Relaxed point defects in ZnSnSbAs (Cc)

Each is one defect in a periodic cell, named by the atoms that it adds and removes. Nearby atoms may have rearranged, and its site needn't be the most stable one. Unless it was free, the lattice is the bulk crystal's, which may come from another functional.

Se in place of one As atom (As11Sb12SeSn12Zn12, charge -1), relaxed in r2SCAN+rVV10:
48
Lattice="-4.2725 -8.5743 6.0635 4.2725 -8.5743 -6.0635 8.5898 -4.2871 6.062" pbc="T T T"
Sb 4.278 -9.449 -4.535
Sn 2.657 -5.202 -3.172
Zn 2.16 -9.635 -3.02
Sn 6.637 -9.542 -3.029
As 2.433 -11.612 -1.633
Sb 6.424 -11.893 -1.504
Sb 2.049 -7.502 -1.546
Sn 0.308 -11.806 -0.13
Zn 4.28 -11.656 0.002
Sn 4.393 -7.599 -0.019
Sn 8.757 -11.828 0.06
Sn 0.171 -3.265 0.061
Se 1.064 -14.061 0.899
As 8.838 -14.031 1.501
Sb 4.374 -13.807 1.541
As 4.483 -9.738 1.517
Sb -0.029 -9.582 1.535
As 0.195 -5.457 1.522
Sb 4.272 -5.24 1.513
Sb 8.618 -9.546 1.657
Sn 6.72 -13.881 3.05
Zn 6.412 -9.788 3.039
Sn 2.341 -9.561 3.037
Zn 2.138 -5.473 3.035
Sn -1.925 -5.261 3.036
Zn 6.45 -18.319 3.061
Zn 2.25 -14.045 3.099
Sn 6.612 -5.279 3.063
Sb -2.058 -7.716 4.392
As 2.356 -7.402 4.544
As 6.618 -20.258 4.554
Sb 6.405 -16.204 4.62
As 2.322 -15.985 4.567
Sb 2.064 -11.892 4.575
As -2.015 -11.734 4.595
As 6.626 -11.716 4.555
Sb 6.418 -7.63 4.573
Zn 8.67 -20.349 5.877
Zn 4.22 -16.03 6.143
Sn 4.465 -11.909 6.065
Zn 8.558 -11.689 6.095
Zn -0.096 -11.624 6.093
Sn 0.204 -7.583 6.058
Zn 4.285 -7.374 6.067
As 4.466 -14.056 7.582
As 0.245 -9.722 7.594
Sb 4.293 -9.538 7.578
Zn 6.421 -14.208 9.069

Se in place of one As atom (As11Sb12SeSn12Zn12, atomic moments summing to 0.6 μB), loosely relaxed in r2SCAN+rVV10:
48
Lattice="-4.2725 -8.5743 6.0635 4.2725 -8.5743 -6.0635 8.5898 -4.2871 6.062" pbc="T T T"
Sb 4.267 -9.465 -4.509
Zn 2.137 -9.742 -3.019
Sn 6.651 -9.552 -3.034
Sn 2.398 -5.258 -3.022
As 2.446 -11.689 -1.579
Sb 6.457 -11.909 -1.526
Sb 2.088 -7.634 -1.485
Zn 0.09 -16.032 -0.121
Sn 0.28 -11.789 -0.124
Sn 8.8 -11.867 0.023
Zn 4.339 -11.641 0.003
Sn 4.472 -7.587 -0.01
Sn 0.198 -3.25 0.045
Se 0.434 -14.007 1.305
As 8.82 -14.045 1.501
Sb 4.348 -13.814 1.484
As 4.519 -9.733 1.509
Sb -0.019 -9.558 1.542
Sb 8.568 -9.538 1.545
As 0.215 -5.447 1.496
Sb 4.285 -5.236 1.51
Zn 6.449 -18.342 3.031
Zn 2.272 -14.048 3.045
Sn 6.685 -13.857 3.03
Zn 6.435 -9.775 3.045
Sn 2.37 -9.558 3.021
Zn 2.142 -5.483 3.017
Sn -1.919 -5.278 3.007
Sn 6.642 -5.272 3.035
As 6.664 -20.262 4.537
As 2.364 -15.976 4.534
Sb 2.113 -11.899 4.543
As 6.649 -11.704 4.54
Sb -2.058 -7.656 4.47
As 2.39 -7.4 4.521
Sb 6.426 -16.204 4.563
As -1.966 -11.667 4.586
Sb 6.452 -7.618 4.554
Sn 4.493 -11.889 6.049
Zn 4.312 -7.381 6.048
Zn 4.275 -15.976 6.082
Zn 8.558 -11.677 6.09
Zn -0.027 -11.648 6.072
Sn 0.257 -7.599 6.051
As 4.496 -14.039 7.559
As 0.249 -9.741 7.574
Sb 4.3 -9.532 7.564
Zn 6.416 -14.118 9.074

Se in place of one As atom (As31Sb32SeSn32Zn32, charge +1), relaxed in r2SCAN+rVV10:
128
Lattice="8.5449 8.5743 -12.127 -8.5449 8.5743 12.127 17.1496 0 -0.002" pbc="T T T"
Sb 8.534 7.613 -10.586
Sb 17.104 7.61 -10.605
Zn 6.399 7.355 -9.082
Zn 14.981 7.37 -9.079
Sn 10.92 7.572 -9.108
Sn 19.478 7.58 -9.104
As 6.641 5.437 -7.582
As 15.213 5.445 -7.584
Sb 14.967 9.522 -7.569
As 10.913 9.726 -7.589
As 19.492 9.732 -7.584
Sb 6.404 9.489 -7.541
Sn 4.489 5.269 -6.078
Sn 13.065 5.272 -6.075
Zn 8.562 5.477 -6.053
Zn 17.134 5.477 -6.057
Sn 8.786 9.564 -6.05
Sn 17.345 9.558 -6.072
Zn 12.838 9.774 -6.054
Zn 21.399 9.769 -6.042
Sb 17.122 3.321 -4.553
As 8.791 7.401 -4.552
As 17.36 7.401 -4.556
As 13.075 11.694 -4.551
Sb 8.555 3.323 -4.546
Sb 4.263 7.605 -4.539
Sb 12.825 7.613 -4.546
As 4.498 11.693 -4.546
Sb 8.551 11.903 -4.527
Sb 17.12 11.897 -4.541
Sn 2.355 3.285 -3.069
Sn 15.208 7.6 -3.054
Zn 6.429 3.089 -3.025
Zn 14.997 3.085 -3.039
Sn 10.928 3.291 -3.041
Zn 2.126 7.38 -3.018
Zn 10.706 7.373 -3.013
Sn 6.642 7.587 -3.04
Zn 6.419 11.665 -3.015
Zn 14.997 11.666 -3.019
Sn 2.346 11.868 -3.037
Sn 10.932 11.87 -3.034
As 6.658 1.162 -1.528
As 15.217 1.174 -1.519
Sb 6.422 5.243 -1.518
Sb 14.95 5.243 -1.533
As 2.4 5.435 -1.534
As 10.934 5.443 -1.52
Sb 2.122 9.529 -1.506
Sb 10.694 9.528 -1.51
As 6.655 9.738 -1.521
As 15.223 9.739 -1.519
Sb 6.415 13.818 -1.511
Sb 14.985 13.823 -1.512
As 2.365 14.022 -1.517
As 10.942 14.022 -1.515
Sn 0.206 5.379 -0.105
Sn 4.519 0.974 -0.011
Sn 13.07 0.966 -0.012
Zn 17.162 1.138 -0.024
Zn 8.567 1.189 0.016
Sn 8.787 5.274 -0.004
Zn 4.308 5.488 0.015
Zn 12.843 5.497 0.02
Sn 4.504 9.564 -0.016
Sn 13.071 9.561 -0.014
Zn -0.006 9.779 0.012
Zn 8.569 9.773 0.016
Sn 8.791 13.845 -0.01
Sn 0.212 13.854 -0.014
Zn 4.288 14.047 0.009
Zn 12.862 14.05 0.014
As 8.786 3.118 1.511
Se 0.167 3.182 1.518
Sb 4.285 3.322 1.501
Sb 12.827 3.32 1.498
As 4.524 7.412 1.506
As 13.083 7.414 1.514
Sb -0.011 7.623 1.546
Sb 8.558 7.615 1.523
As 0.231 11.701 1.512
As 8.805 11.695 1.512
Sb 4.281 11.898 1.521
Sb 12.852 11.898 1.522
As 4.522 15.972 1.508
As 13.085 15.974 1.516
Sn 6.645 3.293 3.038
Zn 6.435 7.373 3.049
Zn 14.995 7.376 3.044
Sn 2.384 7.589 3.022
Sn 10.934 7.585 3.024
Zn 2.155 11.666 3.039
Zn 10.725 11.663 3.041
Sn -1.92 11.862 3.02
Sn 6.657 11.867 3.023
Zn 2.209 3.098 3.076
Zn 10.701 3.085 3.054
Sn -2.035 3.279 3.109
As 6.661 5.449 4.547
As 2.381 9.74 4.539
As 10.95 9.737 4.54
Sb 10.706 5.244 4.553
Sb 2.133 5.258 4.557
As -1.909 5.459 4.56
Sb -2.146 9.525 4.556
Sb 6.422 9.527 4.553
Sb 2.143 13.814 4.554
Sb 10.716 13.814 4.551
Sn 0.232 9.556 6.049
Sn 8.801 9.553 6.047
Sn -4.079 5.273 6.068
Sn 4.515 5.272 6.059
Zn 0.015 5.476 6.092
Zn 8.58 5.477 6.081
Zn 4.296 9.765 6.075
Zn 12.868 9.762 6.07
As 0.246 7.408 7.574
As 8.818 7.406 7.574
Sb -4.286 7.617 7.593
Sb 4.287 7.614 7.589
As -4.032 11.689 7.566
As 4.527 11.692 7.569
Zn -6.418 7.369 9.112
Zn 2.162 7.368 9.112
Sn -1.903 7.581 9.084
Sn 6.67 7.586 9.083
Sb -6.398 9.538 10.614
Sb 2.149 9.526 10.617

Se in place of one As atom (As11Sb12SeSn12Zn12, charge +1), relaxed in HSE06:
48
Lattice="-4.2725 -8.5743 6.0635 4.2725 -8.5743 -6.0635 8.5898 -4.2871 6.062" pbc="T T T"
Sb 4.293 -9.549 -4.523
Sn 6.643 -9.572 -3.026
Sn 2.233 -5.292 -2.948
Sb 6.446 -11.894 -1.514
As 2.375 -11.731 -1.54
Sb 2.165 -7.642 -1.488
Sn 0.205 -11.771 -0.09
Zn 0.024 -16.012 -0.022
Sn 8.784 -11.894 -0.001
Zn 4.314 -11.667 0.01
Sn 4.512 -7.579 0.024
Sn 0.201 -3.294 0.004
Se 0.138 -13.95 1.51
As 8.768 -14.029 1.511
Sb 4.302 -13.842 1.49
As 4.508 -9.731 1.51
Sb 0.021 -9.535 1.543
Sb 8.578 -9.55 1.485
As 0.214 -5.444 1.503
Sb 4.311 -5.257 1.533
Zn 6.45 -18.351 3.017
Zn 10.716 -14.065 3.022
Sn 6.634 -13.847 3.026
Zn 6.451 -9.755 3.046
Sn 2.384 -9.559 3.034
Zn 2.156 -5.475 3.034
Sn -1.931 -5.292 3.002
Sn 6.654 -5.275 3.041
Zn 2.205 -14.035 3.058
As 6.644 -20.275 4.545
Sb 6.424 -16.187 4.528
As 2.347 -15.997 4.53
As -1.923 -11.691 4.548
As 6.639 -11.712 4.534
Sb -2.101 -7.598 4.547
As 2.366 -7.418 4.534
Sb 2.152 -11.877 4.552
Sb 6.457 -7.597 4.553
Zn 4.295 -15.938 6.065
Sn 4.505 -11.879 6.054
Zn 0.021 -11.682 6.086
Zn 8.579 -11.67 6.063
Sn 0.24 -7.601 6.059
Zn 4.309 -7.391 6.064
As 4.501 -14.011 7.57
As 0.221 -9.734 7.573
Sb 4.315 -9.554 7.564
Zn 6.438 -14.046 9.093

Se in place of one As atom (As11Sb12SeSn12Zn12, atomic moments summing to 0.6 μB), relaxed in HSE06:
48
Lattice="-4.2725 -8.5743 6.0635 4.2725 -8.5743 -6.0635 8.5898 -4.2871 6.062" pbc="T T T"
Sb 4.323 -9.534 -4.557
Sn 6.655 -9.573 -3.028
Sn 2.233 -5.374 -2.889
As 2.421 -11.652 -1.654
Sb 6.446 -11.897 -1.523
Sb 2.114 -7.706 -1.425
Sn 0.308 -11.865 -0.039
Sn 8.786 -11.882 -0.022
Zn 4.287 -11.653 -0.04
Sn 4.503 -7.6 0.02
Sn 0.21 -3.296 0.012
As 8.738 -14.013 1.484
Sb 4.243 -13.821 1.467
As 4.485 -9.743 1.512
Sb 8.601 -9.557 1.498
Sb 0.003 -9.52 1.491
As 0.226 -5.446 1.487
Sb 4.311 -5.268 1.52
Se 0.09 -14.186 1.67
Zn 10.725 -14.02 2.94
Zn 6.45 -18.289 3.029
Sn 6.593 -13.834 3.001
Zn -2.124 -9.756 3.015
Zn 6.447 -9.735 3.023
Sn 2.334 -9.557 3.01
Zn 2.16 -5.485 3.03
Sn -1.902 -5.261 3.003
Sn 6.661 -5.271 3.029
Zn 2.182 -14.104 3.094
As 6.643 -20.259 4.52
Sb 6.493 -16.135 4.532
Sb 2.136 -11.888 4.526
As -1.935 -11.715 4.53
As 6.625 -11.695 4.512
Sb -2.116 -7.584 4.532
As 2.359 -7.427 4.533
As 2.378 -16.036 4.578
Sb 6.456 -7.589 4.557
Zn 8.604 -20.329 6.015
Sn 4.493 -11.874 6.034
Sn 0.222 -7.591 6.049
Zn 4.364 -15.956 6.056
Zn 0.009 -11.684 6.069
Zn 8.534 -11.663 6.08
Zn 4.301 -7.401 6.063
As 4.511 -14.008 7.558
As 0.226 -9.731 7.561
Sb 4.326 -9.558 7.569

Se in place of one As atom (As11Sb12SeSn12Zn12, charge -1), loosely relaxed in HSE06:
48
Lattice="-4.2725 -8.5743 6.0635 4.2725 -8.5743 -6.0635 8.5898 -4.2871 6.062" pbc="T T T"
Sb 4.283 -9.467 -4.53
Sn 2.678 -5.202 -3.18
Zn 2.168 -9.61 -3.008
Sn 6.627 -9.547 -3.026
As 2.422 -11.631 -1.647
Sb 6.433 -11.875 -1.506
Sb 2.047 -7.469 -1.53
Sn 0.32 -11.812 -0.13
Zn 4.28 -11.66 0.002
Sn 4.393 -7.599 -0.031
Zn -0.034 -7.414 0.049
Sn 8.757 -11.816 0.057
Sn 0.172 -3.246 0.063
Se 1.064 -14.046 0.882
As 8.831 -14.008 1.507
Sb 4.37 -13.831 1.521
As 4.463 -9.716 1.518
Sb -0.024 -9.618 1.537
As 0.178 -5.428 1.514
Sb 4.275 -5.27 1.502
Sb 8.636 -9.566 1.669
Sn 6.71 -13.887 3.045
Zn 6.416 -9.779 3.04
Sn 2.331 -9.57 3.036
Zn 2.138 -5.462 3.034
Sn -1.929 -5.276 3.034
Zn 6.451 -18.307 3.06
Zn 2.25 -14.025 3.096
Sn 6.605 -5.289 3.055
Sb -2.042 -7.693 4.403
As 6.608 -20.275 4.548
As 2.348 -7.419 4.538
Sb 6.431 -16.186 4.626
As 2.314 -15.992 4.561
Sb 2.069 -11.872 4.587
As -2.036 -11.764 4.595
As 6.619 -11.732 4.553
Sb 6.432 -7.614 4.58
Zn 8.678 -20.355 5.882
Zn 4.228 -16.046 6.15
Sn 4.464 -11.907 6.06
Zn -0.104 -11.636 6.1
Sn 0.208 -7.583 6.053
Zn 4.29 -7.38 6.076
As 4.458 -14.042 7.582
As 0.223 -9.704 7.594
Sb 4.306 -9.562 7.573
Zn 6.424 -14.206 9.081

In in place of one Zn atom (As12InSb12Sn12Zn11, charge +1), relaxed in r2SCAN+rVV10:
48
Lattice="-4.2725 -8.5743 6.0635 4.2725 -8.5743 -6.0635 8.5898 -4.2871 6.062" pbc="T T T"
Sb 4.268 -9.657 -4.432
Sn 6.685 -9.565 -2.998
Sn 2.309 -5.276 -3
Sb 6.412 -11.915 -1.503
As 2.355 -11.688 -1.517
Sb 2.122 -7.62 -1.492
In 0.028 -15.98 -0.006
Sn 8.744 -11.891 0.038
Sn 0.203 -11.85 -0.021
Zn 4.282 -11.656 0.007
Sn 4.493 -7.599 0.005
Sn 0.221 -3.332 -0.025
As 8.775 -14.055 1.509
Sb 4.288 -13.806 1.517
As 4.505 -9.748 1.509
Sb 0.011 -9.525 1.507
Sb 8.564 -9.527 1.52
As 0.23 -5.463 1.498
Sb 4.28 -5.251 1.506
As 0.227 -13.921 1.601
Zn 6.437 -18.301 2.999
Sn 6.644 -13.85 3.042
Zn 6.427 -9.773 3.033
Sn 2.372 -9.563 3.035
Zn 2.151 -5.477 3.028
Sn 6.644 -5.313 3.003
Sn -1.915 -5.225 2.996
Zn 2.196 -14.047 3.075
Zn 10.651 -14.047 3.07
Sb -1.993 -7.636 4.431
As 2.362 -15.982 4.547
As -1.906 -11.686 4.54
As 6.659 -11.692 4.532
As 2.388 -7.399 4.521
Sb 6.42 -16.195 4.555
Sb 2.158 -11.895 4.57
Sb 6.435 -7.629 4.554
Zn 4.288 -15.958 6.064
Sn 4.526 -11.878 6.061
Zn 0.016 -11.675 6.068
Zn 8.569 -11.666 6.067
Sn 0.279 -7.577 6.081
Zn 4.298 -7.388 6.057
As 4.514 -14.037 7.553
As 0.237 -9.746 7.554
Sb 4.307 -9.534 7.57
Zn 6.45 -14.118 9.038
As 2.257 -11.698 10.519

In in place of one Zn atom (As12InSb12Sn12Zn11, charge +1), loosely relaxed in HSE06:
48
Lattice="-4.2725 -8.5743 6.0635 4.2725 -8.5743 -6.0635 8.5898 -4.2871 6.062" pbc="T T T"
Sb 4.279 -9.671 -4.444
Sn 6.675 -9.568 -3
Sn 2.305 -5.288 -3.003
Sb 6.419 -11.895 -1.506
As 2.346 -11.709 -1.52
Sb 2.137 -7.6 -1.485
In 0.034 -15.989 -0.003
Sn 8.743 -11.886 0.03
Sn 0.203 -11.839 -0.023
Zn 4.287 -11.663 0.014
Sn 4.494 -7.599 -0.001
Sn 0.218 -3.328 -0.029
As 8.764 -14.033 1.512
Sb 4.301 -13.833 1.507
As 4.49 -9.727 1.513
Sb 0.027 -9.543 1.509
Sb 8.576 -9.546 1.514
As 0.215 -5.441 1.503
Sb 4.289 -5.274 1.499
As 0.211 -13.911 1.586
Zn 6.445 -18.288 3.004
Sn 6.636 -13.857 3.039
Zn 6.434 -9.763 3.038
Sn 2.363 -9.568 3.032
Zn 2.159 -5.469 3.033
Sn 6.636 -5.318 3.002
Sn -1.924 -5.24 2.998
Zn 2.199 -14.037 3.07
Zn 10.659 -14.037 3.078
Sb -1.994 -7.615 4.445
As 2.353 -15.995 4.542
As -1.917 -11.708 4.537
As 6.646 -11.71 4.531
As 2.375 -7.418 4.522
Sb 6.435 -16.174 4.561
Sb 2.165 -11.876 4.562
Sb 6.447 -7.609 4.558
Zn 4.292 -15.962 6.071
Sn 4.52 -11.876 6.054
Zn 0.024 -11.685 6.071
Zn 8.572 -11.67 6.074
Sn 0.273 -7.581 6.075
Zn 4.302 -7.394 6.064
As 4.502 -14.016 7.559
As 0.221 -9.731 7.557
Sb 4.319 -9.555 7.564
Zn 6.457 -14.108 9.044
As 2.262 -11.711 10.526

In in place of one Zn atom (As12InSb12Sn12Zn11, atomic moments summing to 0.6 μB), loosely relaxed in HSE06:
48
Lattice="-4.2725 -8.5743 6.0635 4.2725 -8.5743 -6.0635 8.5898 -4.2871 6.062" pbc="T T T"
Sb 4.287 -9.656 -4.462
Sn 6.669 -9.57 -3.002
Sn 2.308 -5.28 -2.995
Sb 6.422 -11.903 -1.511
As 2.354 -11.692 -1.512
Sb 2.138 -7.613 -1.502
In 0.039 -15.985 -0.005
Sn 8.737 -11.89 0.032
Sn 0.202 -11.84 -0.016
Zn 4.285 -11.655 0.017
Sn 4.48 -7.604 0.002
Sn 0.212 -3.336 -0.013
As 8.766 -14.039 1.518
Sb 4.302 -13.823 1.503
As 4.498 -9.733 1.521
Sb 0.026 -9.527 1.504
Sb 8.586 -9.544 1.509
As 0.221 -5.458 1.506
Sb 4.292 -5.27 1.491
As 0.218 -13.919 1.587
Zn 6.447 -18.291 3.006
Sn 6.629 -13.852 3.04
Zn 6.44 -9.763 3.038
Sn 2.357 -9.56 3.034
Zn 2.157 -5.474 3.032
Sn 6.629 -5.313 3.002
Sn -1.926 -5.232 3.009
Zn 2.195 -14.045 3.069
Zn 10.665 -14.043 3.07
Sb -1.992 -7.63 4.432
As 2.351 -15.997 4.546
As -1.919 -11.698 4.548
As 6.644 -11.704 4.535
As 2.376 -7.411 4.53
Sb 6.438 -16.175 4.551
Sb 2.165 -11.883 4.55
Sb 6.451 -7.611 4.554
Zn 4.291 -15.962 6.068
Sn 4.507 -11.874 6.058
Zn 0.021 -11.682 6.072
Zn 8.572 -11.669 6.07
Sn 0.257 -7.584 6.078
Zn 4.302 -7.391 6.065
As 4.503 -14.022 7.559
As 0.23 -9.739 7.563
Sb 4.323 -9.547 7.562
Zn 6.453 -14.115 9.045
As 2.266 -11.708 10.53

Bi in place of one Zn atom (As32BiSb32Sn32Zn31, charge +1), relaxed in r2SCAN+rVV10:
128
Lattice="8.5449 8.5743 -12.127 -8.5449 8.5743 12.127 17.1496 0 -0.002" pbc="T T T"
Sb 17.124 7.625 -10.615
Zn 15.009 7.383 -9.091
Sn 10.998 7.575 -9.063
Sn 19.478 7.589 -9.089
Zn 23.476 7.395 -9.028
As 6.634 5.461 -7.569
As 15.216 5.46 -7.59
Sb 14.983 9.53 -7.577
Sb 6.416 9.559 -7.557
As 10.951 9.727 -7.555
As 19.505 9.744 -7.579
Sn 4.487 5.3 -6.065
Sn 13.067 5.292 -6.08
Zn 17.135 5.49 -6.061
Sn 8.791 9.562 -6.057
Sn 17.353 9.561 -6.072
Zn 8.564 5.496 -6.048
Zn 4.273 9.779 -6.043
Zn 12.877 9.762 -6.031
Sb 17.128 3.324 -4.563
As 17.37 7.406 -4.553
As 4.507 11.704 -4.552
As 13.086 11.696 -4.55
Sb 8.557 3.337 -4.547
As 8.795 7.412 -4.542
Sb 4.264 7.632 -4.528
Sb 12.847 7.613 -4.528
Sb 8.56 11.906 -4.538
Sb 17.12 11.901 -4.548
Zn 14.978 3.173 -3.094
Sn 2.35 3.367 -3.066
Sn 2.35 11.852 -3.057
Zn 6.427 3.114 -3.028
Sn 10.932 3.308 -3.046
Zn 2.133 7.393 -3.014
Zn 10.716 7.381 -3.01
Sn 6.642 7.602 -3.037
Sn 15.224 7.581 -3.039
Zn 6.428 11.672 -3.025
Zn 15.002 11.653 -3.019
Sn 10.938 11.869 -3.04
As 6.673 1.187 -1.53
Sb 15 5.248 -1.492
Sb 6.428 5.259 -1.514
As 2.378 5.479 -1.498
As 10.951 5.453 -1.519
Sb 2.12 9.536 -1.501
Sb 10.698 9.535 -1.505
As 15.227 9.731 -1.521
As 6.655 9.754 -1.519
Sb 6.421 13.83 -1.522
Sb 14.969 13.794 -1.495
As 2.375 14 -1.526
As 10.936 14.029 -1.531
Sn 4.569 1.001 0.023
Sn 13.007 0.972 -0.002
Zn 8.569 1.211 0.02
Bi 17.116 1.236 0.02
Sn 8.8 5.283 -0.011
Sn 0.221 5.412 0.004
Zn 4.312 5.504 0.012
Zn 12.865 5.491 0.016
Sn 4.504 9.575 -0.014
Sn 13.078 9.561 -0.012
Zn 8.57 9.782 0.016
Zn 17.141 9.79 0.005
Sn 0.226 13.76 -0.042
Sn 8.791 13.858 -0.015
Zn 4.299 14.047 -0.003
Zn 12.836 14.045 0.019
As 8.82 3.132 1.51
Sb 12.872 3.332 1.518
Sb 4.304 3.351 1.523
As 4.517 7.424 1.508
As 13.093 7.415 1.514
Sb 8.564 7.622 1.517
As 0.225 11.67 1.528
As 8.803 11.71 1.507
Sb 4.277 11.91 1.519
Sb 12.85 11.897 1.524
As 4.549 15.971 1.494
As 13.074 15.972 1.511
Sb -0.025 7.706 1.558
Sb 0.014 15.92 1.694
As 0.31 3.477 1.752
Zn 10.739 3.09 3.042
Sn 6.678 3.294 3.027
Zn 6.438 7.377 3.033
Sn 2.371 7.594 3.021
Sn 10.94 7.592 3.018
Zn 2.157 11.672 3.041
Zn 10.721 11.677 3.039
Sn -1.929 11.887 3.029
Sn 6.655 11.885 3.016
Sn -1.935 3.353 3.079
Zn -2.154 7.404 3.063
Zn 2.284 3.119 3.151
Sb 10.728 5.246 4.54
As 6.666 5.452 4.53
Sb 6.421 9.539 4.534
As 2.375 9.747 4.537
As 10.953 9.749 4.534
Sb 2.149 5.273 4.586
As -1.928 5.489 4.576
Sb -2.159 9.556 4.572
Sb 2.151 13.816 4.565
Sb 10.721 13.823 4.557
Sn 4.525 5.264 6.047
Zn 8.591 5.46 6.042
Sn 8.797 9.564 6.025
Sn -4.065 5.288 6.068
Zn 0.004 5.486 6.086
Sn 0.23 9.571 6.053
Zn 4.298 9.776 6.055
Zn 12.858 9.802 6.078
As 8.793 7.396 7.527
Sb 4.25 7.603 7.534
As 4.515 11.71 7.542
As 0.229 7.418 7.574
Sb -4.29 7.634 7.574
As -4.045 11.726 7.576
Zn 10.716 7.249 9.01
Sn 6.612 7.478 8.989
Zn 2.152 7.378 9.099
Sn -1.917 7.601 9.086
As 6.397 9.69 10.348
Sb -6.182 9.481 10.413
Sb 2.115 9.539 10.601

Bi in place of one Zn atom (As32BiSb32Sn32Zn31, charge +2, atomic moments summing to 0.5 μB), relaxed in r2SCAN+rVV10:
128
Lattice="8.5449 8.5743 -12.127 -8.5449 8.5743 12.127 17.1496 0 -0.002" pbc="T T T"
Sb 17.113 7.626 -10.614
Sb 8.558 7.392 -10.432
Zn 15.007 7.383 -9.077
Sn 11.015 7.588 -9.051
Sn 19.458 7.592 -9.078
Zn 23.457 7.405 -9.027
As 6.639 5.46 -7.58
As 15.216 5.452 -7.589
Sb 14.974 9.531 -7.57
As 19.494 9.749 -7.574
Sb 6.403 9.55 -7.54
As 10.944 9.736 -7.547
Sn 4.483 5.311 -6.077
Sn 13.072 5.289 -6.077
Zn 17.129 5.491 -6.058
Sn 8.783 9.565 -6.05
Sn 17.345 9.562 -6.067
Zn 8.557 5.499 -6.047
Zn 4.256 9.784 -6.037
Zn 12.87 9.766 -6.025
Sb 8.558 3.337 -4.553
Sb 17.124 3.318 -4.564
As 17.362 7.406 -4.553
As 8.789 7.413 -4.544
Sb 4.257 7.633 -4.528
Sb 12.835 7.612 -4.531
As 4.502 11.706 -4.545
As 13.08 11.699 -4.546
Sb 8.553 11.909 -4.536
Sb 17.115 11.903 -4.543
Zn 14.989 3.179 -3.081
Sn 2.358 3.382 -3.092
Sn 2.344 11.848 -3.053
Zn 6.43 3.12 -3.032
Sn 10.93 3.314 -3.045
Zn 2.125 7.395 -3.017
Zn 10.706 7.382 -3.013
Sn 6.638 7.604 -3.039
Sn 15.215 7.59 -3.045
Zn 6.425 11.671 -3.023
Zn 14.998 11.653 -3.018
Sn 10.93 11.87 -3.039
As 6.681 1.188 -1.543
Sb 6.426 5.26 -1.519
Sb 14.974 5.257 -1.496
As 2.378 5.476 -1.506
As 10.937 5.456 -1.52
Sb 2.116 9.532 -1.497
Sb 10.693 9.533 -1.508
As 15.225 9.734 -1.519
As 6.654 9.753 -1.521
Sb 6.421 13.826 -1.517
Sb 14.955 13.796 -1.491
As 2.378 13.998 -1.521
As 10.929 14.026 -1.527
Sn 0.218 13.774 -0.056
Sn 4.598 1.001 0.041
Sn 12.982 0.978 0.04
Bi 0.008 1.222 -0.007
Zn 8.573 1.21 0.02
Sn 8.791 5.284 -0.007
Sn 0.208 5.4 -0.03
Zn 4.31 5.509 0.002
Zn 12.842 5.506 0.017
Sn 4.504 9.574 -0.018
Sn 13.073 9.562 -0.016
Zn 8.567 9.781 0.013
Zn 17.139 9.789 0.011
Sn 8.79 13.855 -0.006
Zn 4.301 14.039 0.004
Zn 12.823 14.045 0.022
As 8.813 3.131 1.51
Sb 4.308 3.357 1.515
Sb 12.845 3.35 1.522
As 4.517 7.424 1.503
As 13.087 7.42 1.513
Sb 8.56 7.625 1.516
As 0.226 11.688 1.529
As 8.802 11.704 1.508
Sb 4.276 11.905 1.521
Sb 12.845 11.897 1.522
As 4.554 15.965 1.498
As 13.055 15.967 1.521
Sb -0.026 7.679 1.556
As 0.281 3.422 1.727
Sn 6.676 3.293 3.032
Zn 6.434 7.376 3.03
Sn 2.374 7.601 3.014
Sn 10.936 7.595 3.015
Zn 2.159 11.673 3.043
Zn 10.718 11.674 3.037
Sn -1.935 11.882 3.024
Sn 6.655 11.879 3.016
Zn 2.282 3.1 3.125
Zn 10.72 3.095 3.054
Sn -1.981 3.333 3.094
Zn 14.99 7.396 3.056
Sb 10.719 5.255 4.543
As 6.662 5.453 4.53
Sb 6.42 9.534 4.534
As 2.377 9.748 4.538
As 10.954 9.748 4.531
Sb 2.128 5.274 4.566
As -1.931 5.486 4.574
Sb -2.155 9.548 4.565
Sb 2.144 13.817 4.566
Sb 10.713 13.818 4.556
Sn 4.518 5.256 6.039
Zn 8.584 5.457 6.046
Sn 0.231 9.568 6.05
Sn 8.799 9.563 6.02
Sn -4.078 5.285 6.072
Zn -0.001 5.483 6.087
Zn 4.301 9.774 6.055
Zn 12.861 9.799 6.07
As 8.801 7.398 7.526
Sb 4.252 7.604 7.538
As 4.515 11.704 7.548
As 0.24 7.416 7.569
Sb -4.273 7.639 7.577
As -4.03 11.728 7.558
Zn 10.719 7.239 9.012
Sn 6.63 7.476 8.995
Zn 2.155 7.369 9.101
Sn -1.901 7.592 9.088
Sb -6.15 9.486 10.405
As 6.406 9.698 10.401
Sb 2.124 9.537 10.59

Bi in place of one Zn atom (As12BiSb12Sn12Zn11, charge +2, atomic moments summing to 0.5 μB), relaxed in HSE06:
48
Lattice="-4.2725 -8.5743 6.0635 4.2725 -8.5743 -6.0635 8.5898 -4.2871 6.062" pbc="T T T"
Sb 4.297 -9.743 -4.376
Sn 6.725 -9.567 -2.982
Sn 2.281 -5.287 -2.964
Sb 6.408 -11.903 -1.516
As 2.343 -11.697 -1.501
Sb 2.121 -7.602 -1.458
Bi 0.02 -15.932 -0.01
Sn 0.187 -11.77 -0.025
Zn 4.29 -11.644 0.015
Sn 4.486 -7.605 0.001
Sn 0.201 -3.348 -0.044
Sn 8.696 -11.894 0.061
As 8.761 -14.047 1.518
Sb 4.322 -13.813 1.503
As 4.497 -9.727 1.514
Sb 0.019 -9.492 1.538
Sb 8.584 -9.541 1.522
As 0.213 -5.431 1.521
Sb 4.273 -5.274 1.481
As 0.248 -13.753 1.703
Zn 6.464 -18.269 2.985
Sn 6.64 -13.863 3.049
Zn 6.439 -9.785 3.034
Sn 2.373 -9.56 3.03
Zn 2.166 -5.473 3.03
Sn 6.614 -5.379 2.958
Sn -1.935 -5.207 2.993
Zn 2.278 -14.043 3.111
Zn 10.622 -14.02 3.107
Sb -1.869 -7.65 4.353
As 6.641 -11.716 4.533
As 2.394 -7.413 4.516
Sb 6.429 -16.184 4.563
As 2.35 -16.004 4.556
Sb 2.167 -11.865 4.557
As -1.926 -11.704 4.559
Sb 6.433 -7.634 4.555
Sn 4.514 -11.875 6.045
Zn 4.292 -15.971 6.069
Zn 0.033 -11.689 6.063
Zn 8.545 -11.639 6.088
Sn 0.32 -7.572 6.099
Zn 4.305 -7.394 6.068
As 4.487 -14.021 7.537
As 0.239 -9.738 7.546
Sb 4.324 -9.558 7.556
Zn 6.422 -14.181 9.011
As 2.125 -11.751 10.434
